Relaxed structures from a DFT study of the bcc W(110) / 4 atomic planes of W2N (fcc metal with ordered N in half of its octahedral holes)(001) / bcc W(110) junction

They can include metastable forms and reference structures, such as a clean host or a free molecule. Learned potentials proposed many of the starting structures, and made any amorphous part.

The stack (N12W104), relaxed in r2SCAN under constraints:
116
Lattice="4.4172 0 0 0 12.7389 0 0 0 42" pbc="T T F"
W 2.209 0 6.5
W 0 1.592 6.5
W 2.209 3.185 6.5
W 0 4.777 6.5
W 2.209 6.369 6.5
W 0 7.962 6.5
W 2.209 9.554 6.5
W 0 11.147 6.5
W 0 0 8.751
W 2.209 1.592 8.751
W 0 3.185 8.751
W 2.209 4.777 8.751
W 0 6.369 8.751
W 2.209 7.962 8.751
W 0 9.554 8.751
W 2.209 11.147 8.751
W 2.205 0.001 11.036
W 4.412 1.581 11.036
W 2.206 3.164 11.006
W 0.003 4.769 10.98
W 2.215 6.372 10.967
W 0.008 7.983 10.985
W 2.212 9.581 11.003
W 4.415 11.162 11.03
W 2.219 4.755 13.183
W 0.019 6.387 13.157
W 2.225 7.981 13.195
W 4.407 0 13.326
W 2.197 1.581 13.333
W 4.41 3.151 13.264
W 0.007 9.564 13.267
W 2.205 11.15 13.304
W 2.25 6.336 15.309
W 0.026 4.885 15.359
W 2.16 3.309 15.54
W 0.063 7.943 15.457
W 2.215 9.521 15.512
W 4.399 11.108 15.605
W 2.182 12.694 15.599
W 4.375 1.661 15.657
N 3.557 5.878 17.154
W 2.288 7.598 17.51
N 2.088 3.649 17.632
W 2.159 1.56 17.726
W 4.151 4.034 17.766
W 4.393 9.268 17.788
N 4.323 1.895 17.862
W 2.167 10.919 17.866
W 4.342 12.514 17.918
W 4.298 6.41 19.264
N 2.04 6.468 19.27
W 1.849 4.396 19.582
W 2.028 8.764 19.725
N 2.128 2.215 19.769
W 2.023 0.041 19.953
W 4.398 2.018 20.003
W 4.355 10.744 20.145
N 2.174 10.729 20.241
W 4.282 4.409 21.428
W 2.28 6.413 21.445
N 2.111 4.266 21.636
W 4.304 8.342 21.572
W 2.372 2.168 21.797
N 2.111 8.508 21.753
N 2.237 12.677 22
W 4.371 12.532 22.218
W 2.195 10.564 22.339
N 4.378 4.442 23.637
W 4.369 2.342 23.692
W 4.341 6.527 23.665
N 2.152 2.684 23.845
W 2.103 4.811 23.793
W 2.116 8.057 23.782
N 0.947 11.539 23.799
W 4.346 9.808 23.877
W 2.089 0.6 23.963
W 4.358 4.565 25.879
W 2.166 2.882 25.954
W 2.147 6.238 25.985
W 4.356 7.835 26.006
W 4.356 1.29 26.121
W 2.162 9.423 26.108
W 4.364 10.996 26.186
W 2.156 12.482 26.334
W 4.363 3.011 28.246
W 2.152 4.584 28.216
W 4.361 6.171 28.25
W 2.154 7.769 28.288
W 2.151 1.43 28.362
W 4.365 9.352 28.351
W 2.161 10.927 28.43
W 4.361 12.549 28.438
W 4.362 4.591 30.526
W 2.154 6.167 30.541
W 4.362 1.42 30.585
W 2.153 3.015 30.552
W 4.364 7.746 30.559
W 2.155 9.334 30.586
W 4.364 10.944 30.608
W 2.154 12.55 30.618
W 2.154 1.4 32.828
W 4.363 2.992 32.828
W 2.154 4.584 32.828
W 4.363 6.177 32.828
W 2.154 7.769 32.828
W 4.363 9.361 32.828
W 2.154 10.954 32.828
W 4.363 12.546 32.828
W 4.363 1.4 35.078
W 2.154 2.992 35.078
W 4.363 4.584 35.078
W 2.154 6.177 35.078
W 4.363 7.769 35.078
W 2.154 9.361 35.078
W 4.363 10.954 35.078
W 2.154 12.546 35.078

The stack (N12W104), relaxed in r2SCAN under constraints:
116
Lattice="4.4172 0 0 0 12.7389 0 0 0 42" pbc="T T F"
W 2.209 0 6.5
W 0 1.592 6.5
W 2.209 3.185 6.5
W 0 4.777 6.5
W 2.209 6.369 6.5
W 0 7.962 6.5
W 2.209 9.554 6.5
W 0 11.147 6.5
W 0 0 8.751
W 2.209 1.592 8.751
W 0 3.185 8.751
W 2.209 4.777 8.751
W 0 6.369 8.751
W 2.209 7.962 8.751
W 0 9.554 8.751
W 2.209 11.147 8.751
W 4.415 1.585 10.981
W 2.203 3.187 10.968
W 4.409 4.8 10.983
W 2.207 6.399 11.002
W 0.002 7.981 11.029
W 2.213 9.556 11.038
W 0.006 11.136 11.038
W 2.211 12.718 11.007
W 2.197 1.566 13.186
W 4.398 3.201 13.158
W 2.192 4.796 13.19
W 4.413 6.384 13.26
W 2.213 7.974 13.306
W 0.011 9.559 13.33
W 2.221 11.136 13.336
W 0.005 12.703 13.269
W 2.168 3.148 15.309
W 4.389 1.697 15.36
W 4.355 4.769 15.438
W 2.206 6.348 15.495
W 2.253 0.102 15.551
W 0.018 7.941 15.611
W 2.238 9.524 15.607
W 0.044 11.218 15.673
N 0.86 2.68 17.131
W 2.119 4.45 17.483
N 2.321 0.44 17.628
W 0.256 0.836 17.762
W 0.032 6.09 17.761
W 2.267 11.089 17.763
W 2.239 7.757 17.891
W 0.069 9.351 17.939
N 0.089 11.448 17.93
W 0.109 3.257 19.165
N 2.376 3.311 19.229
W 2.549 1.218 19.543
W 2.498 5.567 19.723
N 2.302 11.744 19.79
N 2.305 7.596 19.996
W 0.051 7.645 20.126
W 0.042 11.588 20.084
W 2.441 9.647 20.229
W 0.132 1.288 21.31
W 2.115 3.274 21.377
W 0.135 5.157 21.588
N 2.337 1.23 21.657
N 2.299 5.321 21.748
W 2.182 11.955 21.832
W 2.053 7.445 22.047
W 0.082 9.451 22.365
N 2.27 9.455 22.438
N 0.039 1.387 23.404
W 0.083 3.368 23.696
W 0.078 12.152 23.741
W 2.314 4.817 23.779
W 2.277 1.48 23.861
W 0.044 6.717 23.871
N 2.281 6.881 23.976
W 2.294 10.711 24.053
N 4.408 8.718 24.216
W 2.276 3.26 26.009
W 0.068 4.903 26.022
W 2.254 6.54 26.029
W 2.278 0.061 26.111
W 0.068 1.652 26.061
W 0.062 8.175 26.132
W 0.071 11.221 26.202
W 2.274 9.678 26.361
W 2.275 1.688 28.319
W 0.066 3.262 28.294
W 2.274 4.856 28.311
W 0.064 6.442 28.35
W 0.067 0.113 28.357
W 2.274 8.019 28.413
W 2.275 11.258 28.44
W 0.068 9.644 28.463
W 2.276 0.119 30.623
W 0.066 1.703 30.592
W 2.275 3.285 30.584
W 0.065 4.864 30.592
W 2.274 6.446 30.608
W 0.066 8.042 30.629
W 0.067 11.252 30.642
W 2.275 9.645 30.65
W 0.067 0.09 32.87
W 2.275 1.683 32.87
W 0.067 3.275 32.87
W 2.275 4.867 32.87
W 0.067 6.46 32.87
W 2.275 8.052 32.87
W 0.067 9.644 32.87
W 2.275 11.237 32.87
W 2.275 0.09 35.121
W 0.067 1.683 35.121
W 2.275 3.275 35.121
W 0.067 4.867 35.121
W 2.275 6.46 35.121
W 0.067 8.052 35.121
W 2.275 9.644 35.121
W 0.067 11.237 35.121

The stack (N12W104), relaxed in r2SCAN under constraints:
116
Lattice="4.4172 0 0 0 12.7389 0 0 0 42" pbc="T T F"
W 2.209 0 6.5
W 0 1.592 6.5
W 2.209 3.185 6.5
W 0 4.777 6.5
W 2.209 6.369 6.5
W 0 7.962 6.5
W 2.209 9.554 6.5
W 0 11.147 6.5
W 0 0 8.751
W 2.209 1.592 8.751
W 0 3.185 8.751
W 2.209 4.777 8.751
W 0 6.369 8.751
W 2.209 7.962 8.751
W 0 9.554 8.751
W 2.209 11.147 8.751
W 0.003 1.57 11.01
W 2.212 3.162 10.99
W 0.002 4.772 10.967
W 2.206 6.376 10.967
W 4.414 7.988 10.991
W 2.205 9.582 11.036
W 4.416 11.159 11.046
W 2.21 12.732 11.044
W 2.216 4.758 13.142
W 4.409 6.371 13.146
W 0.008 3.17 13.206
W 2.201 7.989 13.221
W 2.214 1.589 13.285
W 4.412 9.582 13.327
W 0.004 12.734 13.347
W 2.206 11.158 13.366
W 0.018 4.812 15.317
W 2.203 6.282 15.334
W 4.399 7.855 15.386
W 2.243 3.239 15.471
W 0.011 1.668 15.577
W 2.205 9.504 15.63
W 2.213 0.078 15.655
W 0.003 11.186 15.69
N 1.105 5.543 17.445
W 0.06 3.67 17.607
W 4.411 9.076 17.605
W 2.174 7.263 17.662
N 2.218 9.362 17.84
W 4.417 0.474 17.909
W 2.207 2.02 17.859
N 0.008 11.159 17.912
W 2.194 11.501 18.024
W 4.343 6.72 19.124
W 2.199 4.733 19.249
N 4.32 4.603 19.466
N 0.038 8.856 19.68
W 4.346 2.356 19.868
W 2.249 9.059 20.011
W 4.386 11.026 20.12
W 2.206 0.309 20.26
N 0.022 0.355 20.54
N 0.01 6.691 21.17
W 2.224 6.629 21.251
W 2.162 2.794 21.53
W 0.08 4.661 21.55
W 0.035 8.669 21.717
N 4.405 2.498 21.937
W 2.196 10.813 21.988
N 0.005 11.12 22.243
W 0.132 0.469 22.622
W 2.238 5.087 23.596
W 0.03 6.605 23.648
W 2.245 8.195 23.647
N 2.265 3.06 23.663
W 2.306 1.093 23.873
W 0.041 3.253 23.878
W 4.409 9.954 24.014
N 2.252 10.224 23.991
N 3.718 12.622 24.748
W 0.052 1.56 25.945
W 2.256 3.246 25.947
W 2.246 6.515 25.936
W 0.037 4.931 25.963
W 0.027 8.099 25.996
W 2.22 9.739 26.031
W 0.048 11.338 26.218
W 2.227 0.051 26.271
W 0.04 3.292 28.228
W 2.243 4.874 28.227
W 0.035 6.463 28.234
W 2.246 1.729 28.29
W 2.242 8.04 28.275
W 0.037 9.625 28.327
W 0.034 0.119 28.384
W 2.249 11.213 28.389
W 0.034 1.715 30.547
W 2.243 3.303 30.524
W 0.032 4.879 30.512
W 2.239 6.458 30.513
W 0.03 8.039 30.541
W 2.24 0.106 30.573
W 2.239 9.632 30.555
W 0.033 11.238 30.581
W 0.029 0.096 32.798
W 2.237 1.688 32.798
W 0.029 3.28 32.798
W 2.237 4.873 32.798
W 0.029 6.465 32.798
W 2.237 8.057 32.798
W 0.029 9.65 32.798
W 2.237 11.242 32.798
W 2.237 0.096 35.049
W 0.029 1.688 35.049
W 2.237 3.28 35.049
W 0.029 4.873 35.049
W 2.237 6.465 35.049
W 0.029 8.057 35.049
W 2.237 9.65 35.049
W 0.029 11.242 35.049

The stack (N12W103), relaxed in r2SCAN under constraints:
115
Lattice="4.4172 0 0 0 12.7389 0 0 0 42" pbc="T T F"
W 2.209 0 6.5
W 0 1.592 6.5
W 2.209 3.185 6.5
W 0 4.777 6.5
W 2.209 6.369 6.5
W 0 7.962 6.5
W 2.209 9.554 6.5
W 0 11.147 6.5
W 0 0 8.751
W 2.209 1.592 8.751
W 0 3.185 8.751
W 2.209 4.777 8.751
W 0 6.369 8.751
W 2.209 7.962 8.751
W 0 9.554 8.751
W 2.209 11.147 8.751
W 2.204 0.001 11.04
W 4.412 1.58 11.038
W 2.206 3.162 11.005
W 0.003 4.769 10.979
W 2.214 6.372 10.966
W 0.008 7.984 10.983
W 2.211 9.584 11.002
W 4.415 11.164 11.03
W 2.219 4.746 13.179
W 0.019 6.384 13.153
W 2.225 7.98 13.187
W 4.407 0.004 13.335
W 2.196 1.579 13.34
W 4.411 3.146 13.268
W 0.006 9.568 13.264
W 2.204 11.156 13.307
W 2.248 6.323 15.288
W 0.027 4.875 15.356
W 0.063 7.952 15.442
W 2.214 9.537 15.505
W 2.159 3.29 15.553
W 4.398 11.125 15.61
W 2.181 12.712 15.615
W 4.372 1.665 15.673
N 3.558 5.866 17.125
W 2.294 7.605 17.453
N 2.094 3.613 17.635
W 2.154 1.53 17.778
W 4.157 4.013 17.758
W 4.382 9.293 17.781
N 4.329 1.884 17.923
W 2.161 10.951 17.884
W 4.352 12.52 17.936
W 4.304 6.426 19.183
N 2.027 6.484 19.206
W 1.866 4.408 19.554
W 1.988 8.794 19.637
N 2.132 2.223 19.835
W 4.4 2.026 20.078
W 4.358 10.84 20.146
W 2.061 0.072 20.155
N 2.147 10.758 20.157
W 4.263 4.441 21.354
W 2.268 6.426 21.365
W 4.303 8.358 21.461
N 2.103 4.273 21.591
N 2.159 8.496 21.625
W 2.284 2.078 21.873
W 4.35 0.085 22.226
W 2.216 10.547 22.247
N 2.175 0.006 22.401
N 4.314 4.526 23.507
W 4.339 6.608 23.558
W 2.116 8.13 23.643
W 0.042 2.489 23.691
W 2.065 4.86 23.708
W 4.363 9.932 23.667
N 2.13 2.737 23.823
N 0.014 0.41 24.347
W 2.095 12.006 24.453
W 4.321 4.78 25.781
W 2.121 6.443 25.848
W 4.331 8.089 25.832
W 2.14 3.083 25.875
W 2.126 9.713 25.858
W 4.329 11.366 25.862
W 4.327 1.482 26.078
W 2.114 1.655 28.139
W 4.329 3.272 28.13
W 2.121 4.841 28.068
W 4.33 6.445 28.073
W 2.121 8.043 28.085
W 4.329 9.641 28.112
W 2.117 11.24 28.101
W 4.323 0.058 28.222
W 4.328 4.863 30.336
W 2.12 6.453 30.341
W 4.329 8.04 30.34
W 2.12 9.628 30.343
W 2.118 0.069 30.379
W 4.327 1.678 30.399
W 2.119 3.27 30.359
W 4.328 11.207 30.378
W 4.328 0.08 32.613
W 2.119 1.672 32.613
W 4.328 3.264 32.613
W 2.119 4.857 32.613
W 4.328 6.449 32.613
W 2.119 8.041 32.613
W 4.328 9.634 32.613
W 2.119 11.226 32.613
W 2.119 0.08 34.863
W 4.328 1.672 34.863
W 2.119 3.264 34.863
W 4.328 4.857 34.863
W 2.119 6.449 34.863
W 4.328 8.041 34.863
W 2.119 9.634 34.863
W 4.328 11.226 34.863

The stack (N12W102), relaxed in r2SCAN under constraints:
114
Lattice="4.4172 0 0 0 12.7389 0 0 0 42" pbc="T T F"
W 2.209 0 6.5
W 0 1.592 6.5
W 2.209 3.185 6.5
W 0 4.777 6.5
W 2.209 6.369 6.5
W 0 7.962 6.5
W 2.209 9.554 6.5
W 0 11.147 6.5
W 0 0 8.751
W 2.209 1.592 8.751
W 0 3.185 8.751
W 2.209 4.777 8.751
W 0 6.369 8.751
W 2.209 7.962 8.751
W 0 9.554 8.751
W 2.209 11.147 8.751
W 4.41 1.581 10.979
W 2.208 3.184 10.985
W 0.005 4.785 10.971
W 2.214 6.374 11.003
W 0.003 7.97 11.016
W 2.209 9.562 11.022
W 4.413 11.147 11.032
W 2.202 12.734 11.019
W 2.183 1.586 13.238
W 0.003 3.185 13.172
W 2.229 4.759 13.217
W 0.017 6.364 13.215
W 2.219 7.95 13.274
W 4.417 9.557 13.287
W 2.195 11.141 13.302
W 4.395 12.732 13.277
W 4.297 1.776 15.399
W 0.073 4.686 15.398
W 2.131 0.192 15.535
W 2.258 6.252 15.467
W 0.024 7.874 15.519
W 2.214 9.51 15.516
W 4.395 11.186 15.584
N 2.754 1.655 16.87
N 0.366 3.207 16.922
W 2.369 3.703 16.89
W 4.347 0.532 17.709
W 0.062 5.991 17.672
W 2.246 7.756 17.72
W 2.208 11.183 17.651
W 0.025 9.257 17.804
N 0.01 11.295 17.864
N 2.35 3.196 18.97
W 2.204 1.032 19.125
W 0.098 3.125 19.059
W 2.276 5.377 19.082
N 2.272 11.589 19.735
W 2.29 9.448 19.81
N 2.267 7.373 19.915
W 0.039 7.48 19.917
W 0.078 11.357 19.985
W 0.057 1.123 20.96
W 0.069 4.972 21.041
W 2.307 3.053 21.126
N 2.251 5.148 21.14
N 2.257 0.919 21.221
W 2.301 11.623 21.803
W 0.098 9.449 21.858
W 2.146 7.16 21.978
N 2.343 9.329 21.961
N 0.082 1.186 23.117
W 0.027 3.225 23.181
W 2.208 4.7 23.221
W 4.356 6.451 23.295
W 0.098 11.927 23.3
W 2.259 1.343 23.358
N 2.853 7.793 24.006
N 0.356 9.628 23.987
W 2.393 9.836 24.051
W 0.04 1.397 25.403
W 4.412 4.716 25.442
W 2.158 6.429 25.423
W 2.228 3.101 25.466
W 4.338 8.034 25.484
W 2.264 12.465 25.498
W 0.055 10.913 25.65
W 2.235 1.484 27.67
W 0.02 3.086 27.684
W 2.216 4.686 27.689
W 0.004 6.291 27.696
W 2.217 7.865 27.706
W 0.036 12.652 27.748
W 0.024 9.446 27.799
W 2.245 11.035 27.766
W 0.024 1.506 29.941
W 2.231 3.098 29.948
W 0.018 4.684 29.944
W 2.225 6.274 29.945
W 0.018 7.853 29.98
W 2.229 9.457 29.984
W 0.025 11.058 30.003
W 2.235 12.653 29.966
W 2.23 1.499 32.217
W 0.022 3.091 32.217
W 2.23 4.683 32.217
W 0.022 6.276 32.217
W 2.23 7.868 32.217
W 0.022 9.461 32.217
W 2.23 11.053 32.217
W 0.022 12.645 32.217
W 0.022 1.499 34.467
W 2.23 3.091 34.467
W 0.022 4.683 34.467
W 2.23 6.276 34.467
W 0.022 7.868 34.467
W 2.23 9.461 34.467
W 0.022 11.053 34.467
W 2.23 12.645 34.467

The stack (N12W103), relaxed in r2SCAN under constraints:
115
Lattice="4.4172 0 0 0 12.7389 0 0 0 42" pbc="T T F"
W 2.209 0 6.5
W 0 1.592 6.5
W 2.209 3.185 6.5
W 0 4.777 6.5
W 2.209 6.369 6.5
W 0 7.962 6.5
W 2.209 9.554 6.5
W 0 11.147 6.5
W 0 0 8.751
W 2.209 1.592 8.751
W 0 3.185 8.751
W 2.209 4.777 8.751
W 0 6.369 8.751
W 2.209 7.962 8.751
W 0 9.554 8.751
W 2.209 11.147 8.751
W 0.001 1.589 10.962
W 2.21 3.197 10.984
W 0 4.799 10.988
W 2.208 6.374 11.026
W 4.416 7.961 11.027
W 2.208 9.546 11.022
W 4.416 11.137 11.024
W 2.209 12.732 11
W 0.005 3.218 13.142
W 2.214 1.614 13.215
W 4.416 12.728 13.218
W 2.21 4.771 13.274
W 4.417 6.363 13.266
W 2.206 7.957 13.289
W 4.415 9.553 13.291
W 2.206 11.154 13.284
W 0 1.783 15.259
W 2.192 0.173 15.453
W 0.004 4.649 15.527
W 2.204 6.303 15.529
W 2.205 9.538 15.517
W 4.413 7.914 15.56
W 0 11.222 15.564
N 4.301 2.845 16.991
W 2.238 4.042 16.956
N 2.204 0.563 17.487
W 4.312 0.768 17.649
W 2.235 11.165 17.596
W 4.387 6.084 17.735
W 2.206 7.891 17.792
W 4.407 9.401 17.839
N 0.012 11.468 17.855
N 2.144 3.278 18.967
W 4.395 3.19 19.093
W 2.127 5.49 19.191
W 2.069 1.156 19.435
N 2.192 11.741 19.646
N 2.128 7.542 19.841
W 0.013 7.633 19.958
W 0.011 11.539 20.008
W 2.126 9.629 20.058
W 4.382 1.255 21.164
W 2.253 3.173 21.165
W 4.374 5.117 21.22
N 2.15 5.239 21.286
N 2.172 1.165 21.568
W 2.257 11.92 21.694
W 2.404 7.267 21.841
N 2.19 9.255 22.24
W 4.391 9.348 22.157
N 0 1.301 23.321
W 4.399 3.312 23.411
W 2.179 4.706 23.477
W 4.402 12.029 23.517
W 0.005 6.568 23.609
W 2.193 1.421 23.708
N 2.181 6.754 23.76
W 2.191 10.536 23.821
N 0.039 8.559 23.991
W 4.405 1.513 25.785
W 2.197 3.166 25.767
W 4.407 4.775 25.774
W 2.211 6.404 25.793
W 4.406 8.03 25.896
W 2.196 12.65 25.896
W 4.403 11.083 25.972
W 2.196 9.534 26.133
W 2.197 1.556 28.072
W 4.406 3.13 28.052
W 2.199 4.723 28.076
W 4.406 6.307 28.116
W 4.406 12.721 28.121
W 2.196 7.882 28.184
W 4.405 9.508 28.233
W 2.196 11.125 28.209
W 2.198 3.151 30.347
W 4.405 1.57 30.351
W 4.406 4.728 30.355
W 2.197 6.31 30.373
W 4.405 7.907 30.395
W 2.197 9.512 30.416
W 4.405 11.118 30.407
W 2.197 12.725 30.386
W 2.197 1.548 32.634
W 4.406 3.141 32.634
W 2.197 4.733 32.634
W 4.406 6.325 32.634
W 2.197 7.918 32.634
W 4.406 9.51 32.634
W 2.197 11.103 32.634
W 4.406 12.695 32.634
W 4.406 1.548 34.884
W 2.197 3.141 34.884
W 4.406 4.733 34.884
W 2.197 6.325 34.884
W 4.406 7.918 34.884
W 2.197 9.51 34.884
W 4.406 11.103 34.884
W 2.197 12.695 34.884

One of the parted halves (N12W64), relaxed in r2SCAN with the first 16 atoms held:
76
Lattice="4.4172 0 0 0 12.7389 0 0 0 42" pbc="T T F"
W 2.209 0 6.5
W 0 1.592 6.5
W 2.209 3.185 6.5
W 0 4.777 6.5
W 2.209 6.369 6.5
W 0 7.962 6.5
W 2.209 9.554 6.5
W 0 11.147 6.5
W 0 0 8.751
W 2.209 1.592 8.751
W 0 3.185 8.751
W 2.209 4.777 8.751
W 0 6.369 8.751
W 2.209 7.962 8.751
W 0 9.554 8.751
W 2.209 11.147 8.751
W 2.205 0.001 11.036
W 4.412 1.58 11.035
W 2.205 3.164 11.006
W 0.002 4.769 10.979
W 2.214 6.373 10.967
W 0.008 7.984 10.984
W 2.212 9.582 11.003
W 4.416 11.163 11.032
W 2.218 4.754 13.183
W 0.016 6.387 13.154
W 2.225 7.981 13.194
W 4.408 0.002 13.328
W 2.198 1.582 13.333
W 4.41 3.15 13.264
W 0.008 9.565 13.265
W 2.207 11.152 13.307
W 2.246 6.333 15.306
W 0.027 4.884 15.353
W 2.16 3.307 15.544
W 0.064 7.941 15.458
W 2.217 9.521 15.508
W 4.403 11.114 15.606
W 2.182 12.705 15.603
W 4.382 1.669 15.654
N 3.547 5.895 17.128
W 2.297 7.609 17.508
N 2.096 3.668 17.642
W 2.17 1.57 17.752
W 4.166 4.038 17.76
W 4.41 9.268 17.782
N 4.334 1.914 17.88
W 2.175 10.933 17.854
W 4.345 12.538 17.914
W 4.329 6.412 19.182
N 2.064 6.474 19.282
W 1.839 4.399 19.561
W 2.039 8.798 19.708
N 2.175 2.225 19.816
W 1.983 0.064 19.945
W 0.013 2.065 20.013
W 4.364 10.813 20.099
N 2.204 10.766 20.201
W 2.425 6.484 21.429
N 2.258 4.317 21.599
W 4.39 4.398 21.558
W 4.368 8.473 21.59
N 2.09 8.563 21.756
W 2.415 2.23 21.874
N 2.252 0.009 22
W 4.363 12.538 22.236
W 2.268 10.614 22.34
W 4.358 6.598 23.507
W 4.353 2.427 23.61
W 2.098 4.894 23.564
W 2.14 8.053 23.685
N 0.026 4.518 23.759
W 4.374 9.794 23.768
N 0.955 11.539 23.813
W 1.987 0.648 23.866
N 2.313 2.704 24.022

One of the parted halves (W40), relaxed in r2SCAN with the first 16 atoms held:
40
Lattice="4.4172 0 0 0 12.7389 0 0 0 42" pbc="T T F"
W 2.154 1.4 32.828
W 4.363 2.992 32.828
W 2.154 4.584 32.828
W 4.363 6.177 32.828
W 2.154 7.769 32.828
W 4.363 9.361 32.828
W 2.154 10.954 32.828
W 4.363 12.546 32.828
W 4.363 1.4 35.078
W 2.154 2.992 35.078
W 4.363 4.584 35.078
W 2.154 6.177 35.078
W 4.363 7.769 35.078
W 2.154 9.361 35.078
W 4.363 10.954 35.078
W 2.154 12.546 35.078
W 4.364 1.399 26.146
W 2.155 2.992 26.145
W 4.364 4.585 26.145
W 2.156 6.178 26.145
W 4.365 7.77 26.145
W 2.156 9.362 26.145
W 4.364 10.953 26.144
W 2.156 12.546 26.145
W 2.155 1.4 28.322
W 4.364 2.992 28.322
W 2.155 4.584 28.322
W 4.364 6.177 28.322
W 2.156 7.769 28.322
W 4.364 9.362 28.322
W 2.155 10.954 28.322
W 4.364 12.546 28.322
W 4.363 1.399 30.576
W 2.155 2.992 30.576
W 4.364 4.584 30.576
W 2.155 6.177 30.576
W 4.364 7.769 30.576
W 2.155 9.362 30.576
W 4.364 10.954 30.576
W 2.155 12.546 30.576
